Relaxed point defects in Be2GeSiAs4 (I-4)

Each is one defect in a periodic cell, named by the atoms that it adds and removes. Nearby atoms may have rearranged, and its site needn't be the most stable one. Unless it was free, the lattice is the bulk crystal's, which may come from another functional.

Be in place of one Ge atom (As24Be13Ge5Si6, charge -2), relaxed in r2SCAN:
48
Lattice="2.684 -8.0519 -5.372 2.684 8.0519 -5.372 8.0519 -2.684 5.372" pbc="T T T"
Be 5.428 -2.664 -8.023
Si 8.009 -0.049 -8.007
Be 5.324 2.646 -8.024
As 4.001 -3.901 -6.728
As 6.657 -1.373 -6.635
As 4.081 1.366 -6.637
Ge 5.372 -5.376 -5.366
Be 8.019 -2.669 -5.418
Be 5.37 -0.002 -5.382
Be 8.019 2.639 -5.355
Be 2.725 2.657 -5.416
Ge 5.37 5.352 -5.37
Be 2.687 8.042 -5.372
Be 2.707 -2.65 -5.345
Ge 10.723 0.006 -5.348
As 4.005 -1.295 -4.1
As 6.73 1.289 -4.097
As 3.91 -6.756 -3.986
As 6.82 -3.981 -3.994
As 12.201 -3.99 -3.974
As 9.268 -1.396 -3.999
As 3.905 3.978 -3.996
Be 8.052 -5.368 -2.691
Si 5.314 -2.65 -2.726
Be 2.721 -0.053 -2.733
Be 8.023 0.036 -2.74
Si 5.409 2.641 -2.736
Si 10.732 2.682 -2.684
Be 8.047 5.359 -2.692
Si 10.775 -2.631 -2.642
As 9.415 -9.507 -1.357
As 6.677 -6.599 -1.37
As 4.058 -4.152 -1.372
As 9.431 -4.138 -1.37
As 1.32 -1.224 -1.369
As 6.678 -1.228 -1.388
As 4.055 1.221 -1.382
As 9.42 1.214 -1.366
As 6.665 4.135 -1.371
Ge 8.046 -2.682 -0.005
Be 5.365 -0.012 -0.021
Ge 8.062 2.698 0
As 9.524 -6.668 1.377
As 6.583 -4.074 1.361
As 4.131 -1.299 1.378
As 9.522 -1.31 1.368
As 6.597 1.299 1.365
Si 8.063 -0.004 2.691

Be in place of one Ge atom (As24Be13Ge5Si6, charge -1, atomic moments summing to 0.6 μB), loosely relaxed in r2SCAN:
48
Lattice="2.684 -8.0519 -5.372 2.684 8.0519 -5.372 8.0519 -2.684 5.372" pbc="T T T"
Be 5.397 -2.664 -8.026
Si 8.021 -0.029 -8.03
Be 5.345 2.662 -8.032
As 4.002 -3.908 -6.736
As 6.643 -1.369 -6.681
As 4.107 1.361 -6.675
Ge 5.373 -5.373 -5.365
Be 8.016 -2.659 -5.385
Ge 10.733 0.011 -5.362
Be 2.718 2.645 -5.382
Be 8.024 2.648 -5.351
Ge 5.372 5.358 -5.364
Be 2.704 -2.653 -5.342
Be 5.364 0.004 -5.305
As 4.004 -1.311 -4.1
As 6.738 1.303 -4.094
As 3.905 -6.753 -4.001
As 6.824 -3.983 -4
As 12.198 -3.985 -3.992
As 9.273 -1.381 -4.008
As 3.914 3.967 -4.004
Be 8.053 -5.373 -2.686
Si 5.325 -2.656 -2.723
Be 2.717 -0.048 -2.72
Be 8.028 0.022 -2.722
Si 5.403 2.64 -2.714
Be 8.052 5.361 -2.69
Si 10.76 -2.648 -2.646
As 9.417 -9.512 -1.361
As 6.671 -6.595 -1.366
As 4.06 -4.145 -1.368
As 9.425 -4.143 -1.369
As 1.325 -1.231 -1.37
As 6.673 -1.226 -1.388
As 4.05 1.219 -1.379
As 9.419 1.207 -1.379
As 6.664 4.145 -1.374
Ge 8.043 -2.684 -0.01
Be 0.007 -0.011 -0.007
Be 5.367 -0.012 -0.018
Ge 8.057 2.691 0.009
As 9.524 -6.67 1.376
As 6.583 -4.073 1.362
As 4.138 -1.304 1.375
As 9.515 -1.317 1.366
As 6.59 1.299 1.361
Si 8.053 -5.369 2.685
Si 8.056 -0.001 2.689

Si in place of one Be atom (As24Be11Ge6Si7, charge +2), loosely relaxed in r2SCAN:
48
Lattice="2.684 -8.0519 -5.372 2.684 8.0519 -5.372 8.0519 -2.684 5.372" pbc="T T T"
Be 5.414 -2.708 -8.047
Si 8.078 -0.038 -8.019
Be 5.327 2.707 -8.046
As 3.992 -3.889 -6.736
As 6.726 -1.46 -6.721
As 4 1.463 -6.735
Ge 5.414 -5.324 -5.413
Be 8.044 -2.695 -5.385
Ge 5.361 0.008 -5.359
Be 8.038 2.673 -5.393
Ge 10.698 0.027 -5.326
Ge 5.397 5.327 -5.326
As 3.974 -6.677 -3.954
As 6.835 -3.986 -3.987
As 3.901 -1.381 -4.008
As 9.249 -1.385 -4.008
As 6.83 1.378 -4.006
As 3.895 3.972 -4.006
As 12.131 -4.055 -3.947
Be 8.062 -5.366 -2.695
Si 5.363 -2.674 -2.689
Si 10.698 -2.643 -2.657
Be 2.717 0.038 -2.716
Be 8.035 -0.006 -2.699
Si 5.368 2.676 -2.699
Si 10.684 2.666 -2.714
Be 8.028 5.313 -2.717
As 9.359 -9.454 -1.426
As 6.688 -6.58 -1.37
As 4.054 -4.146 -1.376
As 9.412 -4.142 -1.362
As 1.377 -1.275 -1.419
As 6.676 -1.223 -1.37
As 4.066 1.221 -1.364
As 9.417 1.203 -1.373
As 6.662 4.143 -1.372
Be 10.73 -5.354 -0.014
Ge 8.045 -2.673 -0.006
Be 5.375 -0.008 -0.017
Be 10.737 -0.007 -0.019
Ge 8.017 2.652 -0.05
As 6.581 -4.063 1.343
As 9.514 -6.656 1.368
As 4.157 -1.303 1.372
As 9.519 -1.31 1.358
As 6.581 1.305 1.367
Si 8.094 0.031 2.647
Si 8.049 -2.684 5.37

Ge in place of one Be atom (As24Be11Ge7Si6, charge +2), loosely relaxed in r2SCAN:
48
Lattice="2.684 -8.0519 -5.372 2.684 8.0519 -5.372 8.0519 -2.684 5.372" pbc="T T T"
Be 5.364 -2.691 -8.071
Ge 5.37 2.68 -8.052
Si 8.074 -0.03 -8.024
As 3.997 -3.906 -6.751
As 6.732 -1.481 -6.741
As 3.903 1.369 -6.646
Ge 5.41 -5.325 -5.413
Be 2.733 -2.659 -5.415
Be 8.056 -2.701 -5.392
Ge 10.699 -0.051 -5.406
Ge 5.414 -0.031 -5.336
Be 8.083 2.633 -5.347
Ge 5.323 5.408 -5.322
As 3.979 -6.829 -4.107
As 6.843 -3.994 -3.994
As 12.195 -4.006 -4.011
As 3.905 -1.376 -3.996
As 9.255 -1.386 -4.003
As 6.834 1.378 -3.984
As 3.902 3.98 -3.993
Be 8.062 -5.385 -2.699
Si 10.701 -2.73 -2.731
Si 5.409 -2.647 -2.713
Be 2.692 0.012 -2.695
Be 8.058 -0.004 -2.688
Si 5.373 2.688 -2.68
Si 10.692 2.713 -2.652
Be 8.045 5.357 -2.7
As 9.416 -9.515 -1.39
As 6.684 -6.589 -1.371
As 9.411 -4.154 -1.361
As 1.319 -1.21 -1.377
As 6.69 -1.213 -1.353
As 4.063 1.221 -1.374
As 9.408 1.222 -1.361
As 6.685 4.147 -1.371
As 4.143 -4.056 -1.262
Ge 8.059 -2.676 0.003
Be 5.367 0.005 -0.012
Be 10.699 0.036 0.021
Ge 8.035 2.684 -0.002
Be 10.678 5.333 -0.049
As 9.431 -6.592 1.278
As 6.588 -4.055 1.36
As 4.156 -1.297 1.374
As 9.51 -1.306 1.378
As 6.587 1.301 1.363
Si 8.047 0.006 2.676

Ge in place of one Be atom (As24Be11Ge7Si6, charge +1, atomic moments summing to 0.4 μB), loosely relaxed in r2SCAN:
48
Lattice="2.684 -8.0519 -5.372 2.684 8.0519 -5.372 8.0519 -2.684 5.372" pbc="T T T"
Be 5.361 -2.698 -8.072
Ge 5.367 2.684 -8.056
Si 8.08 -0.041 -8.03
As 3.99 -3.907 -6.751
As 6.735 -1.492 -6.745
As 3.879 1.365 -6.652
Ge 5.405 -5.332 -5.399
Be 2.729 -2.658 -5.418
Be 8.055 -2.703 -5.394
Ge 10.709 -0.04 -5.394
Ge 5.407 -0.025 -5.347
Be 8.083 2.635 -5.348
Ge 5.33 5.407 -5.334
As 3.988 -6.858 -4.097
As 6.852 -3.985 -3.99
As 12.195 -4.001 -4.007
As 3.902 -1.38 -3.999
As 9.248 -1.397 -4.005
As 6.838 1.384 -3.987
As 3.895 3.974 -3.995
Be 8.047 -5.392 -2.692
Si 10.692 -2.732 -2.726
Si 5.415 -2.639 -2.706
Be 2.693 0.01 -2.695
Be 8.069 0.003 -2.696
Si 5.372 2.69 -2.679
Si 10.698 2.724 -2.66
As 9.423 -9.526 -1.383
As 6.669 -6.592 -1.368
As 9.403 -4.173 -1.364
As 1.311 -1.194 -1.376
As 6.701 -1.194 -1.361
As 4.065 1.215 -1.369
As 9.42 1.223 -1.373
As 6.684 4.152 -1.373
As 4.175 -4.047 -1.259
Ge 8.054 -2.679 0.006
Be 5.371 0.001 -0.014
Be 10.699 0.035 0.015
Ge 8.036 2.677 -0.001
Be 10.682 5.336 -0.042
As 9.429 -6.553 1.28
As 6.568 -4.052 1.365
As 4.174 -1.305 1.37
As 9.518 -1.3 1.379
As 6.575 1.297 1.369
Be 5.365 -2.691 2.672
Si 8.04 -0.001 2.679

As in place of one Si atom (As65Be32Ge16Si15, charge +1), relaxed in r2SCAN:
128
Lattice="10.7359 10.7359 0 -10.7359 10.7359 0 0 10.7359 10.7441" pbc="T T T"
Be 5.368 5.377 0.001
Ge -2.685 8.04 0
Ge 2.688 8.045 -0.001
Ge 8.045 8.047 0.004
Be 0.03 10.73 0.014
Ge -8.053 13.413 0.002
Ge -2.71 13.433 0.031
Ge 2.699 13.395 0.023
Be -0.029 16.124 0.013
As -1.22 4.058 1.352
As -4.15 6.673 1.378
As 1.221 6.679 1.372
As -6.592 9.42 1.356
As -1.232 9.43 1.36
As 4.147 9.428 1.357
As -9.52 12.041 1.372
As -4.164 12.033 1.387
As 1.219 12.042 1.389
As 6.587 12.043 1.375
As -6.593 14.797 1.36
As -1.227 14.797 1.373
As 4.154 14.797 1.365
As -4.154 17.413 1.377
As 1.225 17.403 1.375
As -1.225 20.161 1.357
Be 0.001 2.694 2.674
Si -2.679 5.362 2.68
Si 2.688 5.375 2.682
Be -5.368 8.06 2.683
Be 0.007 8.067 2.679
Be 5.368 8.066 2.684
Si -2.684 10.736 2.695
Si 2.69 10.73 2.691
Si 8.048 10.729 2.681
Be -5.375 13.438 2.689
Be -0.001 13.43 2.692
Be 5.374 13.425 2.689
Si -2.693 16.107 2.692
Si 2.685 16.095 2.692
Be -0.008 18.79 2.678
Si 2.679 21.464 2.677
As -1.375 6.835 3.998
As -3.994 9.267 4.002
As 1.376 9.27 4.001
As -6.741 12.181 4.004
As -1.371 12.198 4.011
As 4.001 12.193 4.007
As -9.358 14.639 3.987
As -3.996 14.638 4.004
As 1.375 14.633 4.005
As 6.75 14.64 4.003
As -6.738 17.57 4.005
As -1.371 17.561 4.006
As 4 17.562 4.005
As -3.992 20.005 4.001
As 1.382 19.99 3.991
As -1.371 22.931 3.992
Ge 0.021 5.38 5.346
Be -8.033 13.458 5.348
Ge -0.021 21.44 5.342
Be -2.68 8.063 5.37
Be 2.687 8.063 5.367
Ge 0.001 10.727 5.372
Be -2.684 13.43 5.371
Be 2.689 13.425 5.37
Be 8.045 13.4 5.356
Ge -5.366 16.104 5.367
Ge -0.002 16.092 5.372
Ge 5.365 16.091 5.372
Be -2.682 18.795 5.366
Be 2.686 18.787 5.37
Ge -5.37 21.457 5.371
Ge 5.373 21.462 5.376
As -1.466 9.36 6.748
As -3.903 12.109 6.733
As 1.46 12.113 6.728
As -6.827 14.732 6.745
As -1.466 14.724 6.749
As -9.276 17.485 6.733
As -3.905 17.48 6.728
As 1.459 17.475 6.73
As 6.828 17.479 6.723
As -6.836 20.094 6.748
As 3.908 20.086 6.743
As -3.912 22.842 6.731
As 1.516 22.798 6.664
As -1.507 25.507 6.7
As 3.898 14.728 6.751
As -1.465 20.09 6.752
Be -8.036 16.125 8.036
Be -2.702 21.468 8.041
Be -2.68 10.745 8.06
Be 2.684 10.75 8.052
Si -5.365 13.418 8.054
Si 0.001 13.417 8.059
Si 5.362 13.414 8.055
Be -2.685 16.111 8.052
Be 2.682 16.114 8.059
Be 8.04 16.129 8.075
Si -5.368 18.784 8.051
Si 0 18.778 8.061
Si 5.371 18.782 8.066
Si 10.733 18.79 8.061
Be 2.699 21.464 8.069
As 0.001 24.14 8.059
As -1.307 11.954 9.374
As -4.053 14.878 9.375
As 1.314 14.878 9.379
As -6.673 17.321 9.378
As -1.312 17.317 9.373
As 4.06 17.319 9.375
As -4.061 20.242 9.384
As 1.317 20.243 9.374
As 6.681 20.249 9.378
As -9.42 20.251 9.375
As -1.363 22.64 9.438
As -6.679 22.69 9.374
As 4.062 22.691 9.371
As -4.062 25.614 9.375
As 1.352 25.664 9.427
As -1.315 28.064 9.375
Be 0 10.741 10.739
Be -5.361 16.108 10.74
Be 0.005 16.114 10.739
Be -5.374 21.478 10.741
Be 5.371 21.48 10.743
Ge 8.052 24.146 10.743
Ge 2.679 29.515 10.739

As in place of one Ge atom (As65Be32Ge15Si16, charge +1), relaxed in r2SCAN:
128
Lattice="10.7359 10.7359 0 -10.7359 10.7359 0 0 10.7359 10.7441" pbc="T T T"
Be 0.009 5.371 0.001
Ge -2.68 8.044 0.009
Ge 2.686 8.043 0.001
Be 0.002 10.743 0.005
Ge -2.688 13.42 0.003
Ge 2.678 13.408 0.006
Be -0.003 16.116 0
As -1.227 4.05 1.363
As -4.148 6.669 1.378
As 1.221 6.675 1.375
As -6.585 9.417 1.357
As -1.221 9.428 1.365
As 4.146 9.426 1.358
As -9.514 12.046 1.366
As -4.149 12.046 1.374
As 1.215 12.04 1.383
As 6.587 12.047 1.378
As -6.588 14.799 1.36
As -1.224 14.798 1.36
As 4.144 14.794 1.359
As -4.15 17.412 1.377
As 1.226 17.416 1.378
As -1.221 20.161 1.352
Si 2.688 5.371 2.685
Be -5.359 8.06 2.687
Be 0.005 8.062 2.685
Be 5.369 8.062 2.682
Si -2.683 10.739 2.686
Si 2.684 10.729 2.687
Si 8.044 10.715 2.675
Si -8.037 10.753 2.668
Be -10.707 13.435 2.678
Be -5.364 13.434 2.68
Be -0.003 13.431 2.684
Be 5.364 13.427 2.687
Si -2.688 16.1 2.686
Si 2.682 16.098 2.69
Si 8.057 16.101 2.691
Be -0.023 18.791 2.678
As -1.368 6.831 4.007
As -3.988 9.271 4.001
As 1.375 9.269 4.003
As -6.729 12.194 4.004
As -1.369 12.196 4.006
As 3.996 12.192 4.007
As -9.355 14.644 4
As -3.993 14.636 4.002
As 1.376 14.631 4.003
As 6.743 14.635 3.997
As -6.736 17.567 4.005
As -1.371 17.556 4.006
As 4.001 17.562 4
As -3.997 20.007 4.005
As 1.396 19.989 3.983
As -1.383 22.952 3.995
Be -8.042 13.434 5.347
Be -2.68 8.062 5.371
Be 2.684 8.058 5.368
Ge -0.001 10.729 5.372
Be -2.681 13.428 5.368
Be 2.687 13.424 5.372
Be 8.043 13.435 5.393
Ge -10.733 16.1 5.37
Ge -5.37 16.096 5.368
Ge -0.001 16.088 5.371
Ge 5.367 16.096 5.378
Be -2.688 18.785 5.352
Be 2.697 18.786 5.389
Ge -5.375 21.463 5.377
As -0.002 21.458 5.372
Ge 5.375 21.462 5.373
As -1.465 9.36 6.749
As -3.904 12.111 6.73
As 1.461 12.11 6.731
As -1.464 14.723 6.749
As 3.898 14.729 6.749
As -9.276 17.481 6.732
As -3.908 17.476 6.736
As 1.459 17.473 6.729
As 6.832 17.479 6.731
As -6.839 20.094 6.749
As 3.909 20.093 6.748
As -3.917 22.85 6.734
As 1.473 22.862 6.742
As -1.466 25.471 6.749
As -6.837 14.724 6.752
As -1.487 20.079 6.77
Be -2.684 10.743 8.056
Be 2.686 10.75 8.056
Si 0.005 13.418 8.059
Si 5.363 13.425 8.061
Be -8.051 16.119 8.053
Be -2.684 16.107 8.055
Be 2.687 16.116 8.06
Be 8.05 16.118 8.06
Si -5.372 18.786 8.056
Si 0.018 18.772 8.076
Si 5.371 18.782 8.06
Si 10.732 18.785 8.06
Be -2.693 21.509 8.065
Be 2.69 21.459 8.061
Si 5.368 24.149 8.057
Si -0.022 24.166 8.076
As -1.304 11.949 9.368
As -4.055 14.876 9.378
As 1.317 14.881 9.378
As -6.675 17.32 9.375
As -1.316 17.316 9.377
As 4.061 17.323 9.375
As -4.048 20.238 9.376
As 1.314 20.25 9.384
As 6.681 20.247 9.377
As -9.423 20.25 9.371
As -6.674 22.693 9.375
As -1.312 22.69 9.384
As 4.052 22.692 9.371
As -4.055 25.619 9.378
As 1.321 25.617 9.377
As -1.311 28.058 9.376
Be 0.004 10.743 10.736
Be -5.365 16.108 10.742
Be 5.372 16.114 10.742
Ge -8.054 18.784 10.735
Be -5.361 21.487 10.739
Be 5.368 21.475 10.739
Ge 8.056 24.14 10.737
Ge -8.045 24.155 10.742
Ge -2.689 29.514 10.743
